Relaxed structures from a DFT study of these cases:
- a 2-atom Pt cluster on Ag(111)
- a single Pt adatom on Ag(111)
- a 3-atom Pt cluster on Ag(111)
- a 4-atom Pt cluster on Ag(111)
- a 5-atom Pt cluster on Ag(111)
- a 6-atom Pt cluster on Ag(111)

They can include metastable forms and reference structures, such as a clean host or a free molecule. Learned potentials proposed many of the starting structures, and made any amorphous part.

A slab (Ag64Pt), relaxed in r2SCAN+rVV10 with the first 32 atoms held:
65
Lattice="11.5315 0 0 5.7657 9.9866 0 0 0 25.6" pbc="T T F"
Ag 1.441 0.832 2
Ag 4.324 0.832 2
Ag 7.207 0.832 2
Ag 10.09 0.832 2
Ag 2.883 3.329 2
Ag 5.766 3.329 2
Ag 8.649 3.329 2
Ag 11.532 3.329 2
Ag 4.324 5.826 2
Ag 7.207 5.826 2
Ag 10.09 5.826 2
Ag 12.973 5.826 2
Ag 5.766 8.322 2
Ag 8.649 8.322 2
Ag 11.532 8.322 2
Ag 14.414 8.322 2
Ag 2.883 1.664 4.354
Ag 5.766 1.664 4.354
Ag 8.649 1.664 4.354
Ag 11.532 1.664 4.354
Ag 4.324 4.161 4.354
Ag 7.207 4.161 4.354
Ag 10.09 4.161 4.354
Ag 12.973 4.161 4.354
Ag 5.766 6.658 4.354
Ag 8.649 6.658 4.354
Ag 11.532 6.658 4.354
Ag 14.414 6.658 4.354
Ag 7.207 9.154 4.354
Ag 10.09 9.154 4.354
Ag 12.973 9.154 4.354
Ag 15.856 9.154 4.354
Ag 0.001 0 6.672
Ag 2.884 0.002 6.68
Ag 5.764 0.001 6.673
Ag 8.649 0.002 6.664
Ag 1.443 2.496 6.679
Ag 4.323 2.496 6.679
Ag 7.2 2.502 6.689
Ag 10.097 2.502 6.689
Ag 2.883 4.992 6.673
Ag 5.767 4.985 6.689
Ag 8.648 4.993 6.675
Ag 11.53 4.986 6.689
Ag 4.325 7.489 6.664
Ag 7.215 7.493 6.689
Ag 10.082 7.493 6.689
Ag 12.971 7.489 6.665
Ag 1.357 0.781 8.999
Ag 4.411 0.783 9.005
Ag 7.233 0.828 9.006
Ag 10.065 0.828 9.005
Ag 8.648 3.331 9.024
Ag 2.884 3.425 9.005
Ag 4.334 5.849 9.007
Ag 7.21 5.825 9.024
Ag 10.088 5.825 9.024
Ag 12.964 5.849 9.007
Ag 5.75 8.302 9.005
Ag 11.547 8.303 9.006
Ag 14.414 8.322 9.008
Ag 5.757 3.323 9.053
Ag 11.542 3.323 9.053
Ag 8.649 8.333 9.052
Pt 2.878 1.659 10.914

A slab (Ag64Pt), relaxed in r2SCAN+rVV10 with the first 32 atoms held:
65
Lattice="11.5315 0 0 5.7657 9.9866 0 0 0 25.6" pbc="T T F"
Ag 1.441 0.832 2
Ag 4.324 0.832 2
Ag 7.207 0.832 2
Ag 10.09 0.832 2
Ag 2.883 3.329 2
Ag 5.766 3.329 2
Ag 8.649 3.329 2
Ag 11.532 3.329 2
Ag 4.324 5.826 2
Ag 7.207 5.826 2
Ag 10.09 5.826 2
Ag 12.973 5.826 2
Ag 5.766 8.322 2
Ag 8.649 8.322 2
Ag 11.532 8.322 2
Ag 14.414 8.322 2
Ag 2.883 1.664 4.354
Ag 5.766 1.664 4.354
Ag 8.649 1.664 4.354
Ag 11.532 1.664 4.354
Ag 4.324 4.161 4.354
Ag 7.207 4.161 4.354
Ag 10.09 4.161 4.354
Ag 12.973 4.161 4.354
Ag 5.766 6.658 4.354
Ag 8.649 6.658 4.354
Ag 11.532 6.658 4.354
Ag 14.414 6.658 4.354
Ag 7.207 9.154 4.354
Ag 10.09 9.154 4.354
Ag 12.973 9.154 4.354
Ag 15.856 9.154 4.354
Ag 2.878 0.03 6.635
Ag 11.555 4.974 6.635
Ag 1.457 2.505 6.659
Ag 4.345 2.508 6.673
Ag 7.201 2.477 6.681
Ag 10.087 2.495 6.682
Ag 2.903 5.005 6.673
Ag 5.8 5.013 6.72
Ag 8.631 4.986 6.674
Ag 7.192 7.478 6.675
Ag 10.075 7.481 6.677
Ag 12.93 7.492 6.72
Ag 15.836 7.494 6.682
Ag 11.512 9.948 6.719
Ag 14.401 9.979 6.677
Ag 17.294 9.984 6.683
Ag 10.196 5.646 8.9
Ag 8.547 8.503 8.9
Ag 7.168 0.789 9.029
Ag 10.055 0.812 9.021
Ag 1.408 0.886 9.005
Ag 4.326 0.877 9.02
Ag 2.909 3.344 9.013
Ag 8.634 3.286 9.02
Ag 11.561 3.273 9.005
Ag 5.795 3.358 9.026
Ag 4.365 5.836 9.026
Ag 13.013 5.804 9.02
Ag 5.721 8.33 9.02
Ag 14.358 8.31 9.029
Ag 7.317 5.888 9.19
Ag 11.387 8.238 9.214
Pt 9.29 7.028 10.857

A slab (Ag64Pt), relaxed in RPBE with the first 32 atoms held:
65
Lattice="11.9102 0 0 5.9551 10.3145 0 0 0 26.4407" pbc="T T F"
Ag 1.488 0.859 2.066
Ag 4.466 0.859 2.066
Ag 7.444 0.859 2.066
Ag 10.421 0.859 2.066
Ag 2.978 3.438 2.066
Ag 5.955 3.438 2.066
Ag 8.933 3.438 2.066
Ag 11.911 3.438 2.066
Ag 4.466 6.017 2.066
Ag 7.444 6.017 2.066
Ag 10.421 6.017 2.066
Ag 13.399 6.017 2.066
Ag 5.955 8.595 2.066
Ag 8.933 8.595 2.066
Ag 11.911 8.595 2.066
Ag 14.887 8.595 2.066
Ag 2.978 1.719 4.497
Ag 5.955 1.719 4.497
Ag 8.933 1.719 4.497
Ag 11.911 1.719 4.497
Ag 4.466 4.298 4.497
Ag 7.444 4.298 4.497
Ag 10.421 4.298 4.497
Ag 13.399 4.298 4.497
Ag 5.955 6.877 4.497
Ag 8.933 6.877 4.497
Ag 11.911 6.877 4.497
Ag 14.887 6.877 4.497
Ag 7.444 9.455 4.497
Ag 10.421 9.455 4.497
Ag 13.399 9.455 4.497
Ag 16.377 9.455 4.497
Ag 0.004 0.002 6.887
Ag 2.978 0.003 6.891
Ag 5.951 0.003 6.888
Ag 8.933 0.001 6.874
Ag 1.492 2.577 6.891
Ag 4.464 2.577 6.891
Ag 7.437 2.583 6.9
Ag 10.428 2.583 6.9
Ag 5.956 5.149 6.9
Ag 11.91 5.15 6.9
Ag 2.978 5.152 6.888
Ag 8.932 5.157 6.886
Ag 4.467 7.735 6.874
Ag 7.451 7.739 6.9
Ag 10.414 7.739 6.9
Ag 13.398 7.735 6.875
Ag 1.404 0.809 9.293
Ag 4.552 0.811 9.298
Ag 7.47 0.855 9.292
Ag 10.396 0.855 9.291
Ag 5.947 3.433 9.336
Ag 8.932 3.441 9.31
Ag 11.92 3.433 9.337
Ag 2.978 3.534 9.298
Ag 4.476 6.041 9.293
Ag 7.447 6.016 9.31
Ag 10.419 6.016 9.31
Ag 13.39 6.041 9.293
Ag 5.939 8.575 9.291
Ag 8.933 8.606 9.336
Ag 11.926 8.576 9.292
Ag 14.887 8.595 9.295
Pt 2.974 1.715 11.236

A slab (Ag64Pt), relaxed in PBEsol with the first 32 atoms held:
65
Lattice="11.467 0 0 5.7335 9.9307 0 0 0 25.4569" pbc="T T F"
Ag 1.433 0.827 1.989
Ag 4.3 0.827 1.989
Ag 7.167 0.827 1.989
Ag 10.034 0.827 1.989
Ag 2.867 3.31 1.989
Ag 5.734 3.31 1.989
Ag 8.601 3.31 1.989
Ag 11.467 3.31 1.989
Ag 4.3 5.793 1.989
Ag 7.167 5.793 1.989
Ag 10.034 5.793 1.989
Ag 12.901 5.793 1.989
Ag 5.734 8.275 1.989
Ag 8.601 8.275 1.989
Ag 11.467 8.275 1.989
Ag 14.333 8.275 1.989
Ag 2.867 1.655 4.33
Ag 5.734 1.655 4.33
Ag 8.601 1.655 4.33
Ag 11.467 1.655 4.33
Ag 4.3 4.138 4.33
Ag 7.167 4.138 4.33
Ag 10.034 4.138 4.33
Ag 12.901 4.138 4.33
Ag 5.734 6.621 4.33
Ag 8.601 6.621 4.33
Ag 11.467 6.621 4.33
Ag 14.333 6.621 4.33
Ag 7.167 9.103 4.33
Ag 10.034 9.103 4.33
Ag 12.9 9.103 4.33
Ag 15.767 9.103 4.33
Ag 0.002 0.001 6.637
Ag 2.867 0.003 6.64
Ag 5.731 0.001 6.637
Ag 8.6 0.001 6.627
Ag 1.437 2.481 6.64
Ag 4.297 2.481 6.64
Ag 7.161 2.485 6.649
Ag 10.04 2.485 6.65
Ag 2.867 4.963 6.637
Ag 5.733 4.959 6.649
Ag 8.6 4.965 6.637
Ag 11.467 4.959 6.649
Ag 4.301 7.447 6.627
Ag 12.9 7.447 6.627
Ag 7.173 7.452 6.65
Ag 10.028 7.452 6.65
Ag 1.355 0.782 8.95
Ag 4.379 0.783 8.952
Ag 7.19 0.824 8.951
Ag 10.01 0.824 8.951
Ag 5.723 3.304 8.988
Ag 8.601 3.314 8.964
Ag 11.479 3.303 8.989
Ag 2.867 3.4 8.952
Ag 4.309 5.814 8.951
Ag 7.171 5.791 8.964
Ag 10.03 5.791 8.964
Ag 12.892 5.814 8.951
Ag 5.719 8.257 8.951
Ag 8.601 8.289 8.989
Ag 11.482 8.257 8.951
Ag 14.334 8.275 8.952
Pt 2.865 1.653 10.865

A slab (Ag64Pt2, net moment 0.3 μB), relaxed in r2SCAN+rVV10 with the first 32 atoms held:
66
Lattice="11.5315 0 0 5.7657 9.9866 0 0 0 25.6" pbc="T T F"
Ag 1.441 0.832 2
Ag 4.324 0.832 2
Ag 7.207 0.832 2
Ag 10.09 0.832 2
Ag 2.883 3.329 2
Ag 5.766 3.329 2
Ag 8.649 3.329 2
Ag 11.532 3.329 2
Ag 4.324 5.826 2
Ag 7.207 5.826 2
Ag 10.09 5.826 2
Ag 12.973 5.826 2
Ag 5.766 8.322 2
Ag 8.649 8.322 2
Ag 11.532 8.322 2
Ag 14.414 8.322 2
Ag 2.883 1.664 4.354
Ag 5.766 1.664 4.354
Ag 8.649 1.664 4.354
Ag 11.532 1.664 4.354
Ag 4.324 4.161 4.354
Ag 7.207 4.161 4.354
Ag 10.09 4.161 4.354
Ag 12.973 4.161 4.354
Ag 5.766 6.658 4.354
Ag 8.649 6.658 4.354
Ag 11.532 6.658 4.354
Ag 14.414 6.658 4.354
Ag 7.207 9.154 4.354
Ag 10.09 9.154 4.354
Ag 12.973 9.154 4.354
Ag 15.856 9.154 4.354
Ag 11.59 4.958 6.605
Ag 10.076 7.539 6.618
Ag 2.86 0.028 6.663
Ag 4.325 2.51 6.676
Ag 7.191 2.476 6.662
Ag 10.1 2.5 6.697
Ag 12.961 2.511 6.705
Ag 2.913 5.01 6.688
Ag 5.808 5.01 6.734
Ag 8.628 4.978 6.653
Ag 7.208 7.459 6.713
Ag 12.932 7.496 6.73
Ag 15.846 7.494 6.683
Ag 5.762 9.978 6.689
Ag 11.513 9.973 6.706
Ag 14.408 9.985 6.685
Ag 10.234 5.855 8.702
Ag 7.164 0.782 9.019
Ag 10.072 0.819 9.037
Ag 1.398 0.889 9.022
Ag 4.303 0.868 9.031
Ag 8.551 3.225 8.969
Ag 2.88 3.349 9.022
Ag 5.751 3.345 9.028
Ag 4.393 5.835 9.042
Ag 13.033 5.823 9.045
Ag 5.755 8.312 9.028
Ag 14.405 8.314 9.029
Ag 8.572 8.451 8.969
Ag 11.498 3.344 9.16
Ag 11.475 8.326 9.204
Ag 7.404 5.835 9.324
Pt 9.709 4.542 10.922
Pt 9.621 7.077 10.951

A slab (Ag64Pt2, net moment 0.4 μB), relaxed in r2SCAN+rVV10 with the first 32 atoms held:
66
Lattice="11.5315 0 0 5.7657 9.9866 0 0 0 25.6" pbc="T T F"
Ag 1.441 0.832 2
Ag 4.324 0.832 2
Ag 7.207 0.832 2
Ag 10.09 0.832 2
Ag 2.883 3.329 2
Ag 5.766 3.329 2
Ag 8.649 3.329 2
Ag 11.532 3.329 2
Ag 4.324 5.826 2
Ag 7.207 5.826 2
Ag 10.09 5.826 2
Ag 12.973 5.826 2
Ag 5.766 8.322 2
Ag 8.649 8.322 2
Ag 11.532 8.322 2
Ag 14.414 8.322 2
Ag 2.883 1.664 4.354
Ag 5.766 1.664 4.354
Ag 8.649 1.664 4.354
Ag 11.532 1.664 4.354
Ag 4.324 4.161 4.354
Ag 7.207 4.161 4.354
Ag 10.09 4.161 4.354
Ag 12.973 4.161 4.354
Ag 5.766 6.658 4.354
Ag 8.649 6.658 4.354
Ag 11.532 6.658 4.354
Ag 14.414 6.658 4.354
Ag 7.207 9.154 4.354
Ag 10.09 9.154 4.354
Ag 12.973 9.154 4.354
Ag 15.856 9.154 4.354
Ag 8.64 0.001 6.686
Ag 1.443 2.493 6.696
Ag 4.321 2.514 6.651
Ag 7.197 2.491 6.694
Ag 10.08 2.498 6.687
Ag 5.77 4.985 6.685
Ag 8.65 4.989 6.694
Ag 11.523 4.997 6.687
Ag 14.412 4.995 6.675
Ag 4.331 7.484 6.662
Ag 7.216 7.488 6.687
Ag 10.086 7.496 6.694
Ag 12.968 7.49 6.682
Ag 8.63 9.976 6.653
Ag 11.535 9.981 6.669
Ag 17.291 9.984 6.675
Ag 4.221 0.892 8.868
Ag 1.408 0.83 9.035
Ag 7.283 0.795 9.031
Ag 10.107 0.83 9.019
Ag 11.517 3.333 9.026
Ag 2.866 3.354 9.038
Ag 4.327 5.83 9.014
Ag 7.205 5.826 9.027
Ag 12.983 5.803 9.019
Ag 5.763 8.315 9.014
Ag 11.602 8.26 9.018
Ag 14.452 8.297 9.004
Ag 8.634 3.327 9.052
Ag 5.752 3.373 9.052
Ag 10.081 5.831 9.051
Ag 8.607 8.312 9.062
Pt 5.689 1.521 11
Pt 10.209 9.294 10.994

A slab (Ag64Pt2, net moment 1.3 μB), relaxed in r2SCAN+rVV10 with the first 32 atoms held:
66
Lattice="11.5315 0 0 5.7657 9.9866 0 0 0 25.6" pbc="T T F"
Ag 1.441 0.832 2
Ag 4.324 0.832 2
Ag 7.207 0.832 2
Ag 10.09 0.832 2
Ag 2.883 3.329 2
Ag 5.766 3.329 2
Ag 8.649 3.329 2
Ag 11.532 3.329 2
Ag 4.324 5.826 2
Ag 7.207 5.826 2
Ag 10.09 5.826 2
Ag 12.973 5.826 2
Ag 5.766 8.322 2
Ag 8.649 8.322 2
Ag 11.532 8.322 2
Ag 14.414 8.322 2
Ag 2.883 1.664 4.354
Ag 5.766 1.664 4.354
Ag 8.649 1.664 4.354
Ag 11.532 1.664 4.354
Ag 4.324 4.161 4.354
Ag 7.207 4.161 4.354
Ag 10.09 4.161 4.354
Ag 12.973 4.161 4.354
Ag 5.766 6.658 4.354
Ag 8.649 6.658 4.354
Ag 11.532 6.658 4.354
Ag 14.414 6.658 4.354
Ag 7.207 9.154 4.354
Ag 10.09 9.154 4.354
Ag 12.973 9.154 4.354
Ag 15.856 9.154 4.354
Ag 4.362 7.473 6.63
Ag 10.053 7.473 6.63
Ag 2.885 0.002 6.684
Ag 5.766 0.019 6.675
Ag 8.648 0.019 6.675
Ag 11.529 0.002 6.684
Ag 4.312 2.506 6.683
Ag 7.207 2.47 6.709
Ag 10.103 2.506 6.683
Ag 12.973 2.509 6.676
Ag 5.765 4.97 6.673
Ag 8.649 4.97 6.673
Ag 11.554 5.023 6.713
Ag 14.393 5.024 6.713
Ag 7.207 7.473 6.662
Ag 12.973 7.506 6.689
Ag 11.318 8.316 8.891
Ag 14.628 8.317 8.891
Ag 1.442 0.869 9.017
Ag 4.299 0.862 9.03
Ag 10.116 0.863 9.03
Ag 5.774 3.296 9.022
Ag 8.641 3.296 9.022
Ag 2.867 3.375 9.024
Ag 11.547 3.375 9.024
Ag 4.36 5.799 9.014
Ag 7.207 5.795 9.012
Ag 10.054 5.799 9.014
Ag 5.832 8.323 9.008
Ag 8.583 8.323 9.008
Ag 7.207 0.73 9.135
Ag 12.973 5.976 9.188
Pt 12.974 8.475 10.841
Pt 12.989 8.153 13.169

A slab (Ag64Pt2, net moment 0.4 μB), relaxed in r2SCAN+rVV10 with the first 32 atoms held:
66
Lattice="11.5315 0 0 5.7657 9.9866 0 0 0 25.6" pbc="T T F"
Ag 1.441 0.832 2
Ag 4.324 0.832 2
Ag 7.207 0.832 2
Ag 10.09 0.832 2
Ag 2.883 3.329 2
Ag 5.766 3.329 2
Ag 8.649 3.329 2
Ag 11.532 3.329 2
Ag 4.324 5.826 2
Ag 7.207 5.826 2
Ag 10.09 5.826 2
Ag 12.973 5.826 2
Ag 5.766 8.322 2
Ag 8.649 8.322 2
Ag 11.532 8.322 2
Ag 14.414 8.322 2
Ag 2.883 1.664 4.354
Ag 5.766 1.664 4.354
Ag 8.649 1.664 4.354
Ag 11.532 1.664 4.354
Ag 4.324 4.161 4.354
Ag 7.207 4.161 4.354
Ag 10.09 4.161 4.354
Ag 12.973 4.161 4.354
Ag 5.766 6.658 4.354
Ag 8.649 6.658 4.354
Ag 11.532 6.658 4.354
Ag 14.414 6.658 4.354
Ag 7.207 9.154 4.354
Ag 10.09 9.154 4.354
Ag 12.973 9.154 4.354
Ag 15.856 9.154 4.354
Ag 10.07 7.478 6.647
Ag 0.007 -0.001 6.675
Ag 2.899 0.001 6.692
Ag 5.774 0.01 6.665
Ag 1.445 2.498 6.68
Ag 4.329 2.487 6.693
Ag 7.21 2.497 6.68
Ag 10.092 2.502 6.675
Ag 5.756 4.99 6.685
Ag 8.647 4.993 6.676
Ag 11.537 5.003 6.688
Ag 14.411 4.997 6.689
Ag 7.203 7.491 6.675
Ag 12.986 7.49 6.666
Ag 15.852 7.494 6.685
Ag 14.414 9.983 6.69
Ag 11.447 8.27 8.871
Ag 1.448 0.837 9.019
Ag 7.272 0.903 9.018
Ag 10.127 0.852 9.006
Ag 2.888 3.327 9.02
Ag 5.764 3.333 9.042
Ag 11.54 3.326 9.019
Ag 8.666 3.351 9.015
Ag 4.321 5.826 9.042
Ag 7.203 5.825 9.016
Ag 10.078 5.804 9.038
Ag 5.787 8.326 9.015
Ag 8.624 8.318 9.034
Ag 14.489 8.347 9.041
Ag 4.305 0.838 9.073
Ag 12.97 5.791 9.056
Pt 12.9 7.634 11.03
Pt 11.675 9.844 11.021

A slab (Ag64Pt2), relaxed in RPBE with the first 32 atoms held:
66
Lattice="11.9102 0 0 5.9551 10.3145 0 0 0 26.4407" pbc="T T F"
Ag 1.488 0.859 2.066
Ag 4.466 0.859 2.066
Ag 7.444 0.859 2.066
Ag 10.421 0.859 2.066
Ag 2.978 3.438 2.066
Ag 5.955 3.438 2.066
Ag 8.933 3.438 2.066
Ag 11.911 3.438 2.066
Ag 4.466 6.017 2.066
Ag 7.444 6.017 2.066
Ag 10.421 6.017 2.066
Ag 13.399 6.017 2.066
Ag 5.955 8.595 2.066
Ag 8.933 8.595 2.066
Ag 11.911 8.595 2.066
Ag 14.887 8.595 2.066
Ag 2.978 1.719 4.497
Ag 5.955 1.719 4.497
Ag 8.933 1.719 4.497
Ag 11.911 1.719 4.497
Ag 4.466 4.298 4.497
Ag 7.444 4.298 4.497
Ag 10.421 4.298 4.497
Ag 13.399 4.298 4.497
Ag 5.955 6.877 4.497
Ag 8.933 6.877 4.497
Ag 11.911 6.877 4.497
Ag 14.887 6.877 4.497
Ag 7.444 9.455 4.497
Ag 10.421 9.455 4.497
Ag 13.399 9.455 4.497
Ag 16.377 9.455 4.497
Ag 11.968 5.123 6.815
Ag 10.408 7.782 6.829
Ag 2.953 0.024 6.878
Ag 4.468 2.591 6.884
Ag 7.435 2.561 6.88
Ag 10.43 2.586 6.911
Ag 13.383 2.596 6.918
Ag 8.918 5.144 6.865
Ag 3.012 5.173 6.894
Ag 6.005 5.177 6.945
Ag 7.451 7.706 6.928
Ag 13.353 7.743 6.942
Ag 16.368 7.739 6.891
Ag 5.951 10.307 6.896
Ag 11.89 10.299 6.917
Ag 14.881 10.313 6.892
Ag 10.583 6.048 8.983
Ag 7.397 0.805 9.296
Ag 10.399 0.846 9.316
Ag 1.441 0.922 9.3
Ag 4.442 0.898 9.311
Ag 8.833 3.334 9.275
Ag 2.975 3.457 9.303
Ag 5.939 3.454 9.306
Ag 4.542 6.027 9.326
Ag 13.476 6.014 9.315
Ag 5.942 8.588 9.306
Ag 14.878 8.59 9.31
Ag 8.852 8.732 9.273
Ag 11.861 3.458 9.481
Ag 11.836 8.596 9.526
Ag 7.673 6.032 9.655
Pt 10.018 4.71 11.243
Pt 9.924 7.293 11.272

A slab (Ag64Pt2), relaxed in PBEsol with the first 32 atoms held:
66
Lattice="11.467 0 0 5.7335 9.9307 0 0 0 25.4569" pbc="T T F"
Ag 1.433 0.827 1.989
Ag 4.3 0.827 1.989
Ag 7.167 0.827 1.989
Ag 10.034 0.827 1.989
Ag 2.867 3.31 1.989
Ag 5.734 3.31 1.989
Ag 8.601 3.31 1.989
Ag 11.467 3.31 1.989
Ag 4.3 5.793 1.989
Ag 7.167 5.793 1.989
Ag 10.034 5.793 1.989
Ag 12.901 5.793 1.989
Ag 5.734 8.275 1.989
Ag 8.601 8.275 1.989
Ag 11.467 8.275 1.989
Ag 14.333 8.275 1.989
Ag 2.867 1.655 4.33
Ag 5.734 1.655 4.33
Ag 8.601 1.655 4.33
Ag 11.467 1.655 4.33
Ag 4.3 4.138 4.33
Ag 7.167 4.138 4.33
Ag 10.034 4.138 4.33
Ag 12.901 4.138 4.33
Ag 5.734 6.621 4.33
Ag 8.601 6.621 4.33
Ag 11.467 6.621 4.33
Ag 14.333 6.621 4.33
Ag 7.167 9.103 4.33
Ag 10.034 9.103 4.33
Ag 12.9 9.103 4.33
Ag 15.767 9.103 4.33
Ag 2.844 0.029 6.623
Ag 8.594 -0.001 6.646
Ag 4.301 2.497 6.638
Ag 7.152 2.463 6.624
Ag 11.525 4.932 6.569
Ag 2.898 4.983 6.649
Ag 8.582 4.951 6.617
Ag 10.021 7.496 6.582
Ag 15.759 7.453 6.644
Ag 5.731 9.924 6.65
Ag 10.044 2.488 6.658
Ag 12.889 2.498 6.665
Ag 5.776 4.984 6.693
Ag 7.169 7.419 6.673
Ag 12.86 7.455 6.689
Ag 11.45 9.919 6.666
Ag 10.178 5.823 8.66
Ag 8.505 3.208 8.917
Ag 8.525 8.406 8.916
Ag 7.125 0.779 8.96
Ag 10.016 0.815 8.978
Ag 1.391 0.886 8.963
Ag 4.28 0.864 8.97
Ag 2.865 3.331 8.963
Ag 5.721 3.328 8.968
Ag 4.369 5.803 8.982
Ag 12.962 5.791 8.984
Ag 5.724 8.267 8.969
Ag 14.325 8.269 8.97
Ag 11.433 3.326 9.101
Ag 11.41 8.28 9.143
Ag 7.37 5.804 9.264
Pt 9.657 4.509 10.859
Pt 9.566 7.046 10.888

A slab (Ag64Pt2, net moment 0.9 μB), relaxed in RPBE with the first 32 atoms held:
66
Lattice="11.9102 0 0 5.9551 10.3145 0 0 0 26.4407" pbc="T T F"
Ag 1.488 0.859 2.066
Ag 4.466 0.859 2.066
Ag 7.444 0.859 2.066
Ag 10.421 0.859 2.066
Ag 2.978 3.438 2.066
Ag 5.955 3.438 2.066
Ag 8.933 3.438 2.066
Ag 11.911 3.438 2.066
Ag 4.466 6.017 2.066
Ag 7.444 6.017 2.066
Ag 10.421 6.017 2.066
Ag 13.399 6.017 2.066
Ag 5.955 8.595 2.066
Ag 8.933 8.595 2.066
Ag 11.911 8.595 2.066
Ag 14.887 8.595 2.066
Ag 2.978 1.719 4.497
Ag 5.955 1.719 4.497
Ag 8.933 1.719 4.497
Ag 11.911 1.719 4.497
Ag 4.466 4.298 4.497
Ag 7.444 4.298 4.497
Ag 10.421 4.298 4.497
Ag 13.399 4.298 4.497
Ag 5.955 6.877 4.497
Ag 8.933 6.877 4.497
Ag 11.911 6.877 4.497
Ag 14.887 6.877 4.497
Ag 7.444 9.455 4.497
Ag 10.421 9.455 4.497
Ag 13.399 9.455 4.497
Ag 16.377 9.455 4.497
Ag 4.499 7.723 6.846
Ag 10.39 7.723 6.847
Ag 2.98 0.003 6.888
Ag 5.957 0.012 6.892
Ag 8.931 0.012 6.892
Ag 11.908 0.003 6.888
Ag 7.444 2.539 6.926
Ag 4.455 2.588 6.889
Ag 10.432 2.588 6.889
Ag 13.399 2.593 6.883
Ag 5.955 5.132 6.878
Ag 8.933 5.132 6.878
Ag 11.936 5.19 6.924
Ag 14.862 5.19 6.924
Ag 7.444 7.716 6.865
Ag 13.399 7.754 6.902
Ag 11.692 8.588 9.203
Ag 15.106 8.588 9.202
Ag 1.489 0.899 9.297
Ag 4.431 0.894 9.296
Ag 10.456 0.894 9.296
Ag 5.966 3.398 9.302
Ag 8.922 3.398 9.303
Ag 2.959 3.491 9.304
Ag 11.929 3.491 9.304
Ag 4.51 5.987 9.29
Ag 7.444 5.984 9.29
Ag 10.378 5.987 9.29
Ag 6.025 8.596 9.279
Ag 8.863 8.596 9.279
Ag 7.444 0.708 9.469
Ag 13.399 6.207 9.498
Pt 13.4 8.728 11.197
Pt 13.41 8.514 13.585

A slab (Ag64Pt2, net moment 0.7 μB), relaxed in PBEsol with the first 32 atoms held:
66
Lattice="11.467 0 0 5.7335 9.9307 0 0 0 25.4569" pbc="T T F"
Ag 1.433 0.827 1.989
Ag 4.3 0.827 1.989
Ag 7.167 0.827 1.989
Ag 10.034 0.827 1.989
Ag 2.867 3.31 1.989
Ag 5.734 3.31 1.989
Ag 8.601 3.31 1.989
Ag 11.467 3.31 1.989
Ag 4.3 5.793 1.989
Ag 7.167 5.793 1.989
Ag 10.034 5.793 1.989
Ag 12.901 5.793 1.989
Ag 5.734 8.275 1.989
Ag 8.601 8.275 1.989
Ag 11.467 8.275 1.989
Ag 14.333 8.275 1.989
Ag 2.867 1.655 4.33
Ag 5.734 1.655 4.33
Ag 8.601 1.655 4.33
Ag 11.467 1.655 4.33
Ag 4.3 4.138 4.33
Ag 7.167 4.138 4.33
Ag 10.034 4.138 4.33
Ag 12.901 4.138 4.33
Ag 5.734 6.621 4.33
Ag 8.601 6.621 4.33
Ag 11.467 6.621 4.33
Ag 14.333 6.621 4.33
Ag 7.167 9.103 4.33
Ag 10.034 9.103 4.33
Ag 12.9 9.103 4.33
Ag 15.767 9.103 4.33
Ag 2.869 0.005 6.641
Ag 5.736 0.016 6.64
Ag 8.598 0.016 6.64
Ag 11.465 0.005 6.641
Ag 4.289 2.493 6.642
Ag 10.045 2.493 6.642
Ag 12.901 2.498 6.635
Ag 5.733 4.944 6.63
Ag 8.601 4.944 6.63
Ag 4.336 7.435 6.593
Ag 7.167 7.433 6.621
Ag 9.998 7.435 6.593
Ag 7.167 2.452 6.671
Ag 11.489 4.998 6.671
Ag 14.312 4.998 6.671
Ag 12.901 7.466 6.652
Ag 7.167 5.764 8.946
Ag 5.798 8.279 8.942
Ag 8.537 8.279 8.942
Ag 11.261 8.271 8.854
Ag 14.54 8.271 8.853
Ag 1.434 0.866 8.953
Ag 4.274 0.86 8.964
Ag 10.06 0.86 8.964
Ag 5.742 3.277 8.959
Ag 8.592 3.278 8.959
Ag 2.85 3.361 8.96
Ag 11.484 3.361 8.96
Ag 4.337 5.77 8.951
Ag 9.998 5.77 8.951
Ag 7.167 0.713 9.095
Ag 12.901 5.958 9.135
Pt 12.902 8.436 10.806
Pt 12.907 8.147 13.129

A slab (Ag64Pt3), relaxed in r2SCAN+rVV10 with the first 32 atoms held:
67
Lattice="11.5315 0 0 5.7657 9.9866 0 0 0 25.6" pbc="T T F"
Ag 1.441 0.832 2
Ag 4.324 0.832 2
Ag 7.207 0.832 2
Ag 10.09 0.832 2
Ag 2.883 3.329 2
Ag 5.766 3.329 2
Ag 8.649 3.329 2
Ag 11.532 3.329 2
Ag 4.324 5.826 2
Ag 7.207 5.826 2
Ag 10.09 5.826 2
Ag 12.973 5.826 2
Ag 5.766 8.322 2
Ag 8.649 8.322 2
Ag 11.532 8.322 2
Ag 14.414 8.322 2
Ag 2.883 1.664 4.354
Ag 5.766 1.664 4.354
Ag 8.649 1.664 4.354
Ag 11.532 1.664 4.354
Ag 4.324 4.161 4.354
Ag 7.207 4.161 4.354
Ag 10.09 4.161 4.354
Ag 12.973 4.161 4.354
Ag 5.766 6.658 4.354
Ag 8.649 6.658 4.354
Ag 11.532 6.658 4.354
Ag 14.414 6.658 4.354
Ag 7.207 9.154 4.354
Ag 10.09 9.154 4.354
Ag 12.973 9.154 4.354
Ag 15.856 9.154 4.354
Ag 1.463 2.483 6.612
Ag 4.378 2.471 6.622
Ag 10.021 2.467 6.609
Ag 14.396 5.055 6.636
Ag 2.874 0.019 6.706
Ag 5.744 4.962 6.732
Ag 8.643 4.976 6.705
Ag 11.528 5.016 6.666
Ag 4.347 7.507 6.686
Ag 7.204 7.479 6.685
Ag 10.077 7.498 6.679
Ag 12.969 7.459 6.722
Ag 11.547 9.968 6.67
Ag 14.417 9.966 6.684
Ag 0.04 0.04 6.752
Ag 7.205 2.514 6.777
Ag 11.451 3.181 8.737
Ag 3 3.422 8.743
Ag 4.399 0.738 8.993
Ag 7.239 0.811 9.044
Ag 10.075 0.777 9.047
Ag 7.18 5.815 9.037
Ag 4.321 5.869 9.041
Ag 10.036 5.917 9.002
Ag 8.613 8.349 9.013
Ag 11.564 8.286 9.02
Ag 14.401 8.275 9.034
Ag 5.784 8.351 9.04
Ag 5.757 3.292 9.238
Ag 8.665 3.339 9.208
Ag 1.555 0.925 9.319
Ag 12.877 5.711 9.289
Pt 12.977 3.34 10.878
Pt 3.75 2.291 11.025
Pt 10.634 4.31 10.998
